Relaxed crystal structures

BaHf15O31 (P1), relaxed in r2SCAN:
{"group": "P1", "cell": {"a": 6.923, "b": 7.924, "c": 10.324, "alpha": 89.84, "beta": 89.29, "gamma": 87.43}, "sites": [["Ba", "1a", -0.0027, 0.0059, 0.0031], ["Hf", "1a", 0.2227, 0.7656, 0.2707], ["Hf", "1a", 0.233, 0.7459, 0.7498], ["Hf", "1a", 0.2353, 0.3298, 0.2984], ["Hf", "1a", 0.2357, 0.3285, 0.8072], ["Hf", "1a", 0.4611, 0.0271, 0.5502], ["Hf", "1a", 0.4773, 0.0281, 0.0622], ["Hf", "1a", 0.4882, 0.5879, 0.0178], ["Hf", "1a", 0.4949, 0.5731, 0.5069], ["Hf", "1a", 0.6999, 0.83, 0.791], ["Hf", "1a", 0.7224, 0.2699, 0.7695], ["Hf", "1a", 0.7262, 0.2737, 0.2606], ["Hf", "1a", 0.7374, 0.8338, 0.3029], ["Hf", "1a", 0.9683, 0.5137, 0.5537], ["Hf", "1a", 0.9695, 0.5161, 0.0502], ["Hf", "1a", 0.9806, 0.0805, 0.5165], ["O", "1a", 0.0099, 0.3067, 0.1718], ["O", "1a", 0.0134, 0.8917, 0.3857], ["O", "1a", 0.0174, 0.2872, 0.6612], ["O", "1a", 0.185, 0.5697, 0.9068], ["O", "1a", 0.186, 0.9556, 0.6386], ["O", "1a", 0.1895, 0.5525, 0.4101], ["O", "1a", 0.2362, 0.9704, 0.1658], ["O", "1a", 0.2618, 0.1459, 0.4376], ["O", "1a", 0.2653, 0.546, 0.1522], ["O", "1a", 0.2676, 0.5337, 0.6483], ["O", "1a", 0.2913, 0.1513, 0.9345], ["O", "1a", 0.4215, 0.8083, 0.9002], ["O", "1a", 0.4421, 0.2077, 0.6844], ["O", "1a", 0.4442, 0.8047, 0.4063], ["O", "1a", 0.4462, 0.2313, 0.1784], ["O", "1a", 0.5053, 0.7849, 0.6535], ["O", "1a", 0.5181, 0.3948, 0.3759], ["O", "1a", 0.5174, 0.4139, 0.8718], ["O", "1a", 0.5326, 0.7811, 0.1573], ["O", "1a", 0.6711, 0.0505, 0.896], ["O", "1a", 0.6885, 0.06, 0.4167], ["O", "1a", 0.6939, 0.4562, 0.6299], ["O", "1a", 0.6959, 0.4599, 0.1226], ["O", "1a", 0.741, 0.0438, 0.1695], ["O", "1a", 0.7679, 0.0336, 0.6592], ["O", "1a", 0.7695, 0.6435, 0.4387], ["O", "1a", 0.7738, 0.6801, 0.9421], ["O", "1a", 0.9336, 0.3089, 0.4139], ["O", "1a", 0.9377, 0.3285, 0.8996], ["O", "1a", 0.9452, 0.7107, 0.7015], ["O", "1a", 0.9495, 0.7207, 0.1812]]}

HfSn2O6 (P42/mnm), relaxed in r2SCAN:
{"group": "P4_2/mnm", "cell": {"a": 4.791, "c": 9.628}, "sites": [["Hf", "2a", 0, 0, 0], ["Sn", "4e", 0, 0, 0.3335], ["O", "4f", 0.3068, 0.3068, 0], ["O", "8j", 0.3042, 0.3042, 0.3325]]}

HfSn2O6 (Cmmm), relaxed in r2SCAN:
{"group": "Cmmm", "cell": {"a": 6.774, "b": 20.331, "c": 3.205}, "sites": [["Hf", "2a", 0, 0, 0], ["Hf", "2c", 0.5, 0, 0.5], ["Sn", "4i", 0, 0.3333, 0], ["Sn", "4j", 0, 0.1678, 0.5], ["O", "4i", 0, 0.1029, 0], ["O", "4i", 0, 0.2321, 0], ["O", "4i", 0, 0.4346, 0], ["O", "4h", 0.1942, 0, 0.5], ["O", "8q", 0.1944, 0.3331, 0.5]]}

Sr2HfTiO6 (P21/c), relaxed in r2SCAN:
{"group": "P2_1/c", "cell": {"a": 8.043, "b": 5.637, "c": 5.63, "beta": 90.1}, "sites": [["Ti", "2c", 0, 0, 0.5], ["Hf", "2d", 0.5, 0, 0.5], ["Sr", "4e", 0.2354, 1.0024, 0.0032], ["O", "4e", 0.2407, 0.0229, 0.4981], ["O", "4e", 0.0104, 0.7571, 0.2429], ["O", "4e", 0.4889, 0.6894, 0.3107]]}

Sr2HfTiO6 (Pc), relaxed in r2SCAN:
{"group": "Pc", "cell": {"a": 8.011, "b": 5.663, "c": 5.667, "beta": 90.1}, "sites": [["Sr", "2a", 0, 0.2475, 0], ["Sr", "2a", 0.4732, 0.2539, 0.0079], ["Hf", "2a", 0.7374, 0.2496, 0.5132], ["Ti", "2a", 0.2371, 0.2503, 0.4919], ["O", "2a", 0.224, 0.4977, 0.7778], ["O", "2a", 0.2518, 0.0107, 0.2647], ["O", "2a", 0.4785, 0.2797, 0.5212], ["O", "2a", 0.7242, 0.0574, 0.8228], ["O", "2a", 0.753, 0.4428, 0.2083], ["O", "2a", 0.9973, 0.2196, 0.5257]]}

Ba2HfSnO6 (P4/mmm), relaxed in r2SCAN:
{"group": "P4/mmm", "cell": {"a": 4.161, "c": 16.573}, "sites": [["Ba", "1c", 0.5, 0.5, 0], ["Ba", "2h", 0.5, 0.5, 0.2474], ["Ba", "1d", 0.5, 0.5, 0.5], ["Sn", "2g", 0, 0, 0.1241], ["Hf", "2g", 0, 0, 0.3741], ["O", "1a", 0, 0, 0], ["O", "2g", 0, 0, 0.248], ["O", "1b", 0, 0, 0.5], ["O", "4i", 0, 0.5, 0.1244], ["O", "4i", 0, 0.5, 0.3744]]}

HfSn2O6 (Pmma), relaxed in r2SCAN:
{"group": "Pmma", "cell": {"a": 6.773, "b": 3.207, "c": 20.315}, "sites": [["Hf", "2e", 0.25, 0, 0.0839], ["Hf", "2f", 0.25, 0.5, 0.9154], ["Sn", "2e", 0.25, 0, 0.4174], ["Sn", "2e", 0.25, 0, 0.7486], ["Sn", "2f", 0.25, 0.5, 0.252], ["Sn", "2f", 0.25, 0.5, 0.5829], ["O", "2e", 0.25, 0, 0.981], ["O", "2e", 0.25, 0, 0.1869], ["O", "2e", 0.25, 0, 0.3162], ["O", "2e", 0.25, 0, 0.5188], ["O", "2e", 0.25, 0, 0.6472], ["O", "2e", 0.25, 0, 0.8498], ["O", "4j", 0.0555, 0.5, 0.084], ["O", "4j", 0.0559, 0.5, 0.4174], ["O", "4j", 0.0556, 0.5, 0.7485]]}

Hf3Sn7O20 (P2/m), relaxed in r2SCAN:
{"group": "P2/m", "cell": {"a": 23.918, "b": 3.206, "c": 4.786, "beta": 90.09}, "sites": [["Hf", "1a", 0, 0, 0], ["Hf", "2n", 0.1021, 0.5, 0.4997], ["Sn", "2m", 0.2029, 0, -0.0021], ["Sn", "2n", 0.302, 0.5, 0.4985], ["Sn", "2m", 0.401, 0, -0.0009], ["Sn", "1h", 0.5, 0.5, 0.5], ["O", "2m", 0.0631, 0, 0.3023], ["O", "2m", 0.263, 0, 0.3062], ["O", "2m", 0.4612, 0, 0.3073], ["O", "2m", 0.6592, 0, 0.3092], ["O", "2m", 0.8587, 0, 0.3027], ["O", "2n", 0.1639, 0.5, 0.1922], ["O", "2n", 0.3622, 0.5, 0.191], ["O", "2n", 0.5603, 0.5, 0.1928], ["O", "2n", 0.7583, 0.5, 0.1952], ["O", "2n", 0.9611, 0.5, 0.1992]]}

Hf3Sn7O20 (Cmmm), relaxed in r2SCAN:
{"group": "Cmmm", "cell": {"a": 6.774, "b": 6.76, "c": 16.046}, "sites": [["Hf", "2a", 0, 0, 0], ["Hf", "4l", 0, 0.5, 0.1009], ["Sn", "4k", 0, 0, 0.2019], ["Sn", "4k", 0, 0, 0.4006], ["Sn", "4l", 0, 0.5, 0.3013], ["Sn", "2c", 0.5, 0, 0.5], ["O", "4i", 0, 0.306, 0], ["O", "8n", 0, 0.3044, 0.2017], ["O", "8n", 0, 0.3058, 0.4007], ["O", "8o", 0.1939, 0, 0.1015], ["O", "8o", 0.1948, 0, 0.3012], ["O", "4h", 0.1941, 0, 0.5]]}

HfSn2O6 (Pmmm), relaxed in r2SCAN:
{"group": "Pmmm", "cell": {"a": 6.775, "b": 3.205, "c": 20.334}, "sites": [["Hf", "2s", 0.5, 0, 0.1675], ["Hf", "2r", 0, 0.5, 0.1671], ["Sn", "1a", 0, 0, 0], ["Sn", "1f", 0.5, 0.5, 0], ["Sn", "2q", 0, 0, 0.3341], ["Sn", "2t", 0.5, 0.5, 0.3349], ["Sn", "1d", 0.5, 0, 0.5], ["Sn", "1g", 0, 0.5, 0.5], ["O", "2q", 0, 0, 0.1015], ["O", "2q", 0, 0, 0.2326], ["O", "2q", 0, 0, 0.4356], ["O", "2s", 0.5, 0, 0.0648], ["O", "2s", 0.5, 0, 0.2703], ["O", "2s", 0.5, 0, 0.399], ["O", "2k", 0.1946, 0.5, 0], ["O", "4x", 0.3057, 0.5, 0.1674], ["O", "4x", 0.1943, 0.5, 0.3342], ["O", "2l", 0.3058, 0.5, 0.5]]}
